Relaxed structures from a DFT study of one Mg atom on free-standing graphene with a Stone-Wales defect

They can include metastable forms and reference structures, such as a clean host or a free molecule. Learned potentials proposed many of the starting structures, and made any amorphous part.

A slab (C72Mg), relaxed in r2SCAN+rVV10:
73
Lattice="14.7285 0 0 -7.3642 12.7552 0 0 0 14" pbc="T T F"
C 6.638 10.075 4.97
C 5.404 10.787 4.969
C 6.695 8.705 5.067
C 4.189 10.152 5.067
C 5.467 8.039 5.175
C 7.953 8.085 5.239
C 4.226 8.755 5.175
C 3.023 10.931 5.239
C 7.723 10.915 5.158
C 5.589 12.147 5.158
C 9.129 8.88 5.335
C 7.051 12.216 5.293
C 3.123 12.347 5.335
C 11.793 0.248 5.354
C 5.514 6.669 5.428
C 7.99 6.675 5.385
C 3.017 8.111 5.428
C -5.684 10.338 5.354
C 1.783 10.258 5.385
C 9.251 0.315 5.481
C 6.765 5.976 5.475
C 9.227 5.98 5.497
C 10.425 6.729 5.533
C -4.355 8.17 5.482
C 1.791 8.848 5.475
C 0.564 10.982 5.496
C 0.613 12.394 5.533
C 9.282 1.727 5.561
C 11.804 1.682 5.567
C 8.041 2.444 5.643
C 10.546 2.407 5.582
C 10.504 3.841 5.621
C 8.03 3.86 5.62
C 6.793 4.574 5.643
C 9.261 4.558 5.572
C -1.906 8.187 5.643
C 0.563 8.171 5.643
C -3.148 8.903 5.561
C -0.674 8.885 5.62
C -3.19 10.337 5.582
C -0.686 10.301 5.572
C -1.927 11.018 5.62
C -4.448 11.065 5.566
C 6.743 0.352 5.663
C 6.792 1.762 5.723
C 11.71 4.574 5.701
C -3.069 6.016 5.663
C 4.299 6.018 5.676
C 3.06 6.733 5.676
C -1.872 6.764 5.723
C -1.896 12.43 5.7
C 4.231 0.397 5.84
C 0.306 0.532 5.775
C 13.038 2.408 5.779
C -1.774 3.864 5.84
C 5.566 3.897 5.821
C 0.59 6.77 5.822
C -4.436 12.497 5.779
C 5.573 2.485 5.864
C 4.342 4.636 5.901
C -0.637 6.07 5.865
C 1.842 6.079 5.901
C 1.766 0.597 5.955
C -0.368 1.829 5.955
C 4.332 1.81 5.982
C -0.6 4.657 5.982
C 3.128 3.986 6.122
C 1.886 4.703 6.122
C 1.945 1.948 6.199
C 3.164 2.584 6.168
C 0.713 2.659 6.199
C 0.655 4.033 6.168
Mg 7.301 12.61 9.031

A slab (C72Mg), relaxed in r2SCAN+rVV10:
73
Lattice="14.7285 0 0 -7.3642 12.7552 0 0 0 14" pbc="T T F"
C 6.663 10.109 5.124
C 5.429 10.82 5.13
C 5.49 8.068 5.234
C 6.721 8.736 5.172
C 4.248 8.785 5.237
C 4.212 10.184 5.179
C 7.977 8.114 5.355
C 7.744 10.941 5.356
C 3.045 10.961 5.363
C 5.61 12.172 5.363
C 11.814 0.274 5.538
C 6.787 6.002 5.531
C 5.535 6.693 5.46
C 8.013 6.701 5.479
C 3.036 8.136 5.464
C 1.811 8.875 5.536
C 9.151 8.907 5.482
C 1.804 10.286 5.485
C -5.662 10.364 5.53
C 7.07 12.238 5.523
C 3.146 12.374 5.491
C 9.273 0.342 5.63
C 9.248 6.007 5.613
C -4.334 8.198 5.625
C 0.585 11.009 5.618
C 11.825 1.708 5.745
C 9.305 1.753 5.707
C 10.567 2.434 5.739
C 8.051 3.887 5.718
C 6.814 4.6 5.705
C 9.283 4.585 5.691
C 4.318 6.04 5.688
C 3.079 6.755 5.689
C 10.445 6.756 5.667
C 0.584 8.198 5.709
C -3.127 8.931 5.706
C -0.653 8.912 5.721
C -0.664 10.328 5.694
C -3.169 10.365 5.738
C -4.427 11.091 5.741
C 0.635 12.42 5.671
C 6.764 0.378 5.797
C 6.814 1.789 5.837
C 8.063 2.471 5.761
C 10.525 3.869 5.764
C 11.731 4.602 5.843
C -3.048 6.043 5.796
C -1.85 6.792 5.837
C -1.885 8.214 5.762
C -1.905 11.045 5.765
C -1.874 12.456 5.844
C 5.587 3.924 5.873
C 4.361 4.661 5.928
C 1.863 6.104 5.93
C 0.612 6.796 5.876
C -4.415 12.524 5.949
C 4.254 0.425 5.984
C 0.329 0.562 5.969
C 13.061 2.435 5.95
C 5.594 2.513 5.952
C -1.752 3.893 5.984
C -0.614 6.098 5.953
C 1.79 0.627 6.125
C 4.354 1.84 6.089
C -0.344 1.86 6.126
C -0.577 4.687 6.09
C 3.151 4.016 6.172
C 1.91 4.733 6.173
C 1.972 1.983 6.338
C 3.188 2.618 6.263
C 0.738 2.695 6.339
C 0.68 4.066 6.264
Mg 6.872 10.228 8.876

A slab (C72Mg), relaxed in r2SCAN+rVV10:
73
Lattice="14.7285 0 0 -7.3642 12.7552 0 0 0 14" pbc="T T F"
C 6.635 10.081 5.745
C 6.695 8.712 5.844
C 5.409 10.787 5.759
C 4.192 10.162 5.864
C 5.466 8.046 5.957
C 7.954 8.096 6.027
C 4.226 8.762 5.964
C 7.719 10.93 5.955
C 5.613 12.156 5.956
C 9.129 8.897 6.136
C 3.023 10.944 6.055
C 7.064 12.222 6.078
C 11.794 0.264 6.191
C 5.513 6.677 6.223
C 7.99 6.689 6.182
C 3.016 8.121 6.229
C 1.786 10.273 6.202
C -5.683 10.352 6.161
C 3.125 12.358 6.172
C 9.253 0.329 6.321
C 6.765 5.988 6.275
C 9.227 5.996 6.305
C 10.425 6.746 6.346
C -4.355 8.187 6.293
C 1.792 8.861 6.285
C 0.565 10.997 6.326
C 9.283 1.742 6.396
C 11.806 1.709 6.386
C 10.543 2.428 6.408
C 8.031 3.875 6.443
C 10.505 3.861 6.441
C 9.261 4.575 6.389
C -3.148 8.92 6.381
C -0.673 8.901 6.444
C -0.684 10.316 6.401
C -3.19 10.355 6.407
C -4.45 11.084 6.391
C 0.615 12.408 6.371
C 6.744 0.367 6.507
C 8.041 2.459 6.477
C 6.794 4.589 6.462
C 11.712 4.594 6.523
C -3.067 6.035 6.485
C 4.3 6.03 6.49
C 3.06 6.745 6.49
C -1.87 6.782 6.55
C -1.905 8.203 6.466
C 0.565 8.186 6.464
C -1.927 11.035 6.454
C -1.895 12.446 6.545
C 0.331 0.556 6.596
C 6.793 1.777 6.567
C 13.039 2.44 6.594
C -4.433 12.514 6.624
C 4.23 0.412 6.694
C 5.573 2.5 6.716
C -1.771 3.885 6.672
C 5.568 3.913 6.66
C 4.345 4.652 6.742
C -0.634 6.086 6.704
C 1.843 6.095 6.738
C 0.593 6.787 6.655
C 1.763 0.621 6.808
C -0.359 1.836 6.827
C 4.334 1.827 6.849
C -0.597 4.678 6.837
C 3.133 4.006 6.994
C 1.89 4.722 6.99
C 1.947 1.971 7.103
C 3.168 2.604 7.057
C 0.721 2.679 7.115
C 0.657 4.051 7.054
Mg 13.302 0.186 8.256

A slab (C72Mg), relaxed in r2SCAN+rVV10:
73
Lattice="14.7285 0 0 -7.3642 12.7552 0 0 0 14" pbc="T T F"
C -0.507 1.024 5.894
C 6.223 12.682 5.894
C -0.497 2.025 6.885
C 5.362 12.173 6.885
C 11.628 0.289 7.256
C 11.701 1.747 7.284
C 12.927 2.54 7.256
C 0.683 2.569 7.456
C 5.48 10.878 7.457
C 1.905 1.804 7.597
C 10.488 2.447 7.571
C -1.814 3.908 7.623
C 6.755 10.203 7.597
C 3.073 12.372 7.623
C 1.932 0.414 7.669
C 9.248 1.748 7.711
C 10.474 3.871 7.712
C 7.972 10.875 7.67
C 9.226 0.336 7.758
C 4.33 0.352 7.845
C 3.126 2.499 7.799
C 8.023 2.459 7.832
C 0.65 3.929 7.801
C -0.588 4.62 7.789
C 9.246 4.577 7.832
C 11.685 4.596 7.758
C 6.763 8.798 7.799
C 9.224 8.829 7.846
C 4.286 10.227 7.801
C -5.523 10.252 7.787
C -4.287 10.978 7.84
C 3.069 10.953 7.789
C -4.276 12.412 7.786
Mg 14.606 0.07 7.934
C 6.78 0.342 7.9
C 4.336 1.77 7.861
C 6.793 1.758 7.89
C 5.567 2.471 7.919
C 3.109 3.904 7.938
C 8.016 3.875 7.865
C 6.791 4.582 7.946
C -3.045 6.01 7.889
C 9.238 5.993 7.891
C 8.007 6.698 7.92
C 10.458 6.712 7.901
C -4.275 8.13 7.907
C 5.538 8.111 7.938
C 7.999 8.115 7.862
C -3.058 8.849 7.946
C -3.069 10.275 7.922
C -1.829 10.979 7.946
C -1.815 12.392 7.906
C 0.636 12.387 7.888
C 5.562 3.881 7.963
C 1.875 4.613 7.985
C 4.333 4.595 8.013
C -0.594 6.023 7.96
C 6.783 5.997 7.963
C -1.825 6.728 7.955
C 5.55 6.705 8.013
C -1.83 8.143 7.996
C -0.601 8.85 8.036
C 4.306 8.824 7.985
C -0.603 10.268 7.996
C 1.851 10.258 7.959
C 0.625 10.971 7.955
C 1.864 6.018 8.083
C 4.322 6.008 8.069
C 0.631 6.725 8.067
C 3.094 6.717 8.106
C 0.625 8.142 8.083
C 3.084 8.131 8.083
C 1.855 8.846 8.067

A slab (C72Mg), relaxed in r2SCAN+rVV10:
73
Lattice="14.7285 0 0 -7.3642 12.7552 0 0 0 14" pbc="T T F"
Mg -6.468 12.175 5.69
C 6.206 12.678 5.877
C 14.163 0.924 6.388
C 5.302 12.16 6.883
C 2.028 0.506 7.059
C -0.53 2.014 7.178
C 7.969 10.801 7.18
C 11.638 0.285 7.359
C 6.749 10.165 7.436
C 5.461 10.854 7.378
C 1.939 1.836 7.506
C 11.7 1.752 7.454
C 12.908 2.551 7.471
C -5.531 10.216 7.53
C -4.252 12.436 7.487
C 0.703 2.582 7.554
C -4.286 10.984 7.565
C 4.326 0.357 7.831
C 10.485 2.451 7.758
C -1.823 3.917 7.83
C 4.291 10.223 7.849
C -3.076 10.285 7.836
C 3.082 12.37 7.762
C 9.233 0.337 7.917
C 9.246 1.751 7.894
C 3.119 2.498 7.941
C 10.47 3.872 7.915
C 6.757 8.808 7.873
C 9.221 8.829 7.853
C -1.834 10.982 7.949
C 3.075 10.955 7.908
C 6.778 0.344 8.035
C 4.337 1.772 7.969
C 8.022 2.46 8.037
C 0.663 3.93 7.963
C -0.586 4.616 7.989
C 9.242 4.58 8.048
C 11.68 4.605 7.953
C -4.28 8.136 7.977
C 7.995 8.12 7.96
C -3.063 8.859 7.968
C -1.82 12.395 7.955
C 0.639 12.388 8.026
C 6.791 1.757 8.072
C 5.561 2.469 8.112
C 8.015 3.876 8.094
C -3.05 6.019 8.06
C -0.596 6.024 8.14
C 9.234 5.999 8.084
C -1.828 6.734 8.108
C 8.005 6.707 8.107
C 10.454 6.721 8.056
C 5.54 8.118 8.092
C -1.836 8.153 8.088
C 4.308 8.828 8.098
C -0.603 8.856 8.131
C -0.607 10.271 8.07
C 1.853 10.261 8.091
C 0.626 10.973 8.074
C 3.105 3.897 8.168
C 5.559 3.881 8.21
C 1.878 4.616 8.176
C 6.789 4.584 8.194
C 6.782 6.002 8.195
C 0.631 6.729 8.235
C 5.551 6.712 8.231
C 0.624 8.148 8.22
C 3.086 8.138 8.242
C 1.855 8.85 8.205
C 4.33 4.593 8.266
C 1.865 6.024 8.279
C 4.323 6.011 8.302
C 3.095 6.724 8.31

A slab (C72Mg), relaxed in r2SCAN+rVV10:
73
Lattice="14.7285 0 0 -7.3642 12.7552 0 0 0 14" pbc="T T F"
Mg 1.409 2.618 5.163
C 6.703 8.673 7.638
C 6.645 10.046 7.593
C 4.194 10.122 7.638
C 5.412 10.759 7.593
C 5.472 8.004 7.701
C 4.23 8.721 7.701
C 7.959 8.051 7.823
C 3.027 10.899 7.823
C 7.725 10.879 7.833
C 5.593 12.11 7.833
C 5.517 6.63 7.936
C 7.996 6.639 7.949
C 3.018 8.073 7.937
C 1.786 10.224 7.95
C 11.797 0.213 8.004
C 6.769 5.939 8.006
C 1.793 8.812 8.009
C 9.133 8.845 7.954
C -5.68 10.303 8.005
C 7.052 12.175 8.003
C 3.128 12.312 7.952
C 9.255 0.28 8.094
C 9.231 5.945 8.084
C 10.428 6.694 8.139
C -4.351 8.136 8.097
C 0.567 10.947 8.084
C 0.617 12.359 8.137
C 11.809 1.646 8.215
C 9.287 1.692 8.175
C 8.046 2.409 8.234
C 10.55 2.372 8.209
C 8.034 3.825 8.194
C 10.508 3.807 8.236
C 6.797 4.539 8.185
C 9.266 4.523 8.163
C 4.3 5.979 8.175
C 3.062 6.694 8.176
C 0.566 8.136 8.19
C -1.902 8.153 8.24
C -3.145 8.869 8.179
C -0.67 8.85 8.198
C -3.187 10.303 8.211
C -0.682 10.266 8.165
C -4.445 11.03 8.216
C -1.923 10.984 8.236
C 6.747 0.317 8.269
C 6.796 1.728 8.314
C 11.714 4.54 8.32
C -3.065 5.981 8.273
C -1.868 6.73 8.32
C -1.891 12.395 8.317
C 13.044 2.373 8.43
C 5.577 2.452 8.439
C 5.569 3.862 8.362
C 4.344 4.601 8.424
C -0.631 6.036 8.445
C 1.846 6.043 8.427
C 0.594 6.735 8.368
C -4.433 12.463 8.428
C 4.236 0.364 8.465
C 0.311 0.5 8.451
C -1.769 3.831 8.468
C 1.772 0.566 8.61
C -0.362 1.798 8.611
C 4.337 1.778 8.58
C -0.594 4.625 8.584
C 3.135 3.956 8.678
C 1.893 4.673 8.68
C 1.954 1.92 8.836
C 0.72 2.632 8.838
C 3.172 2.557 8.765
C 0.663 4.005 8.768

A slab (C72Mg), relaxed in r2SCAN+rVV10:
73
Lattice="14.7285 0 0 -7.3642 12.7552 0 0 0 14" pbc="T T F"
C 6.713 8.734 5.232
C 6.655 10.106 5.155
C 4.205 10.183 5.232
C 5.422 10.818 5.156
C 5.483 8.067 5.326
C 4.242 8.784 5.326
C 7.971 8.114 5.413
C 7.738 10.942 5.372
C 3.039 10.962 5.413
C 5.604 12.174 5.373
C 9.146 8.909 5.521
C 7.065 12.241 5.526
C 3.14 12.377 5.522
C 11.809 0.277 5.554
C 6.782 6.006 5.636
C 5.53 6.698 5.579
C 8.007 6.704 5.555
C 3.032 8.14 5.579
C 1.807 8.878 5.636
C 1.799 10.288 5.555
C -5.667 10.367 5.553
C 9.268 0.345 5.668
C 9.3 1.756 5.749
C 9.244 6.01 5.674
C 10.442 6.759 5.716
C -4.338 8.2 5.667
C -3.132 8.934 5.748
C 0.58 11.012 5.675
C 0.63 12.424 5.716
C 6.759 0.382 5.847
C 11.821 1.711 5.763
C 10.563 2.437 5.772
C 8.059 2.474 5.824
C 8.047 3.89 5.796
C 10.521 3.871 5.806
C 6.81 4.605 5.81
C 9.279 4.588 5.752
C -3.052 6.046 5.846
C 4.315 6.047 5.828
C 3.077 6.762 5.828
C -1.89 8.218 5.823
C 0.58 8.202 5.809
C -0.658 8.916 5.795
C -0.669 10.331 5.752
C -3.174 10.368 5.772
C -1.911 11.049 5.807
C -4.432 11.095 5.763
C 6.809 1.793 5.903
C 11.728 4.605 5.886
C -1.855 6.795 5.902
C -1.879 12.46 5.887
C 4.248 0.428 6.027
C 0.325 0.567 5.968
C 13.057 2.438 5.971
C 5.591 2.516 6.039
C -1.756 3.895 6.026
C 5.584 3.928 5.988
C -0.619 6.101 6.039
C 0.607 6.801 5.987
C -4.42 12.528 5.972
C 1.784 0.631 6.14
C -0.348 1.862 6.14
C 4.359 4.667 6.062
C 1.859 6.11 6.061
C 4.349 1.841 6.161
C -0.583 4.689 6.16
C 3.182 2.618 6.345
C 3.146 4.019 6.29
C 0.673 4.066 6.345
C 1.904 4.736 6.29
C 1.964 1.981 6.383
C 0.731 2.693 6.383
Mg 5.861 10.079 8.845

A slab (C72Mg), relaxed in r2SCAN+rVV10:
73
Lattice="14.7285 0 0 -7.3642 12.7552 0 0 0 14" pbc="T T F"
C 13.632 0.047 5.75
C -0.504 0.973 6.35
C 5.364 12.208 6.744
C 11.661 0.297 7.222
C 5.493 10.878 7.22
C 11.71 1.761 7.344
C -0.504 1.942 7.318
C 6.773 10.171 7.3
C 7.977 10.881 7.32
C 12.912 2.533 7.468
C 10.482 2.455 7.574
C 6.761 8.784 7.562
C -5.54 10.248 7.621
C 4.296 10.232 7.607
C 3.091 12.374 7.568
C 9.236 0.338 7.721
C 9.245 1.752 7.684
C -1.823 3.911 7.748
C 10.471 3.875 7.708
C 5.538 8.105 7.735
C 8 8.107 7.657
C 9.223 8.828 7.67
C 3.078 10.957 7.67
C 0.693 2.55 7.817
C 8.019 2.459 7.805
C 8.014 3.876 7.813
C 9.239 4.58 7.778
C 11.679 4.606 7.778
C 6.782 5.996 7.835
C 9.234 5.995 7.793
C 8.006 6.697 7.768
C 10.453 6.718 7.818
C -4.28 8.133 7.8
C 4.313 8.827 7.785
C 6.777 0.344 7.905
C 6.79 1.758 7.899
C -0.589 4.623 7.89
C 6.788 4.584 7.876
C -3.05 6.02 7.855
C -1.829 6.736 7.92
C 5.55 6.705 7.866
C 3.091 8.142 7.936
C -1.836 8.152 7.934
C -3.066 8.857 7.874
C 1.859 8.853 7.947
C -3.085 10.284 7.917
C 1.855 10.263 7.852
C -4.318 10.988 7.891
C 0.628 10.975 7.894
C 0.641 12.391 7.85
C 4.309 0.351 8.007
C 1.896 1.801 8
C 4.334 1.773 8.018
C 3.124 2.503 7.998
C 5.564 2.471 7.97
C 0.657 3.937 7.959
C 3.112 3.912 8.017
C 5.561 3.885 7.951
C 4.337 4.604 7.998
C -0.596 6.03 7.963
C 4.326 6.016 7.977
C 0.635 6.737 8.023
C 3.101 6.731 8.008
C 0.628 8.151 7.999
C -0.603 8.858 7.971
C -0.606 10.274 7.953
C -1.84 10.984 7.961
C -1.826 12.397 7.957
C 1.885 4.629 8.05
C 1.871 6.036 8.051
C -4.308 12.419 8.063
C 1.871 0.417 8.25
Mg 7.268 12.555 8.226
